Relaxed point defects in ScGe2 (Fddd)

Each is one defect in a periodic cell, named by the atoms that it adds and removes. Nearby atoms may have rearranged, and its site needn't be the most stable one. Unless it was free, the lattice is the bulk crystal's, which may come from another functional.

Ga in place of one Sc atom (GaGe32Sc15), relaxed in r2SCAN:
48
Lattice="-5.2581 8.9805 0 -5.2581 -8.9805 0 5.2581 0 9.2847" pbc="T T T"
Sc -1.972 -3.368 1.146
Ge -2.144 -0.463 1.115
Ge -7.058 2.708 1.115
Ga -4.601 -7.858 1.161
Ge -4.601 -4.517 1.161
Sc -7.23 -3.368 1.176
Ge -4.601 -1.885 1.161
Ge -7.058 -0.463 1.206
Sc -4.601 1.123 1.161
Ge -2.144 2.708 1.206
Ge -4.601 4.13 1.161
Ge -4.601 6.762 1.161
Ge -3.212 -6.943 3.471
Ge -3.288 -4.276 3.481
Ge -5.914 -2.544 3.52
Ge -0.655 -2.46 3.481
Sc -3.306 -1.161 3.499
Ge -0.731 0.208 3.471
Ge -5.976 0.398 3.469
Ge -3.225 1.847 3.469
Sc -5.896 3.406 3.499
Sc -0.641 3.359 3.453
Ge -3.288 4.789 3.52
Sc -3.303 7.867 3.453
Sc -1.972 -7.883 5.803
Ge -1.972 -4.851 5.803
Sc -4.569 -3.368 5.803
Sc 0.625 -3.368 5.803
Ge -1.972 -1.884 5.803
Ge -4.624 -0.303 5.789
Ge 0.681 -0.303 5.816
Sc -1.972 1.147 5.803
Ge -4.577 2.548 5.789
Ge 0.634 2.548 5.816
Ge -1.972 4.2 5.803
Ge -1.972 7.026 5.803
Ge -0.731 -6.943 8.135
Ge -0.655 -4.276 8.125
Ge -3.288 -2.46 8.125
Ge 1.97 -2.544 8.086
Sc -0.637 -1.161 8.107
Ge -3.212 0.208 8.135
Ge 2.033 0.398 8.137
Ge -0.718 1.847 8.137
Sc 1.952 3.406 8.107
Ge -0.656 4.789 8.086
Sc -3.303 3.359 8.153
Sc -0.641 7.867 8.153

Ga in place of one Ge atom (GaGe31Sc16), relaxed in r2SCAN:
48
Lattice="-5.2581 8.9805 0 -5.2581 -8.9805 0 5.2581 0 9.2847" pbc="T T T"
Ge -1.86 2.638 1.144
Sc -4.601 -7.894 1.161
Ga -4.601 -4.772 1.161
Sc -7.25 -3.354 1.153
Sc -1.951 -3.354 1.169
Ge -4.601 -1.921 1.161
Ge -7.25 -0.316 1.156
Ge -1.951 -0.316 1.165
Sc -4.601 1.134 1.161
Ge -7.342 2.638 1.178
Ge -4.601 4.17 1.161
Ge -4.601 7.024 1.161
Ge -3.24 1.95 3.439
Ge -3.303 -7.018 3.482
Ge -3.33 -4.199 3.472
Ge -5.893 -2.573 3.457
Ge -0.65 -2.545 3.487
Sc -3.284 -1.123 3.48
Ge -5.938 0.303 3.464
Ge -0.658 0.278 3.488
Sc -5.922 3.366 3.478
Sc -0.664 3.353 3.538
Ge -3.298 4.779 3.473
Sc -3.289 7.854 3.489
Sc -1.972 -7.853 5.803
Ge -1.972 -4.771 5.803
Sc -4.603 -3.37 5.809
Sc 0.66 -3.37 5.797
Ge -1.972 -1.947 5.803
Ge -4.613 -0.294 5.784
Ge 0.669 -0.294 5.822
Sc -1.972 1.124 5.803
Ge -4.589 2.492 5.764
Ge 0.645 2.492 5.842
Ge -1.972 4.237 5.803
Ge -1.972 7.022 5.803
Ge -0.641 -7.018 8.123
Ge -0.613 -4.199 8.134
Ge 1.95 -2.573 8.148
Ge -3.293 -2.545 8.118
Sc -0.659 -1.123 8.126
Ge -3.286 0.278 8.118
Ge 1.994 0.303 8.142
Sc -3.279 3.353 8.068
Sc 1.979 3.366 8.127
Ge -0.646 4.779 8.133
Sc -0.655 7.854 8.117
Ge -0.703 1.95 8.167
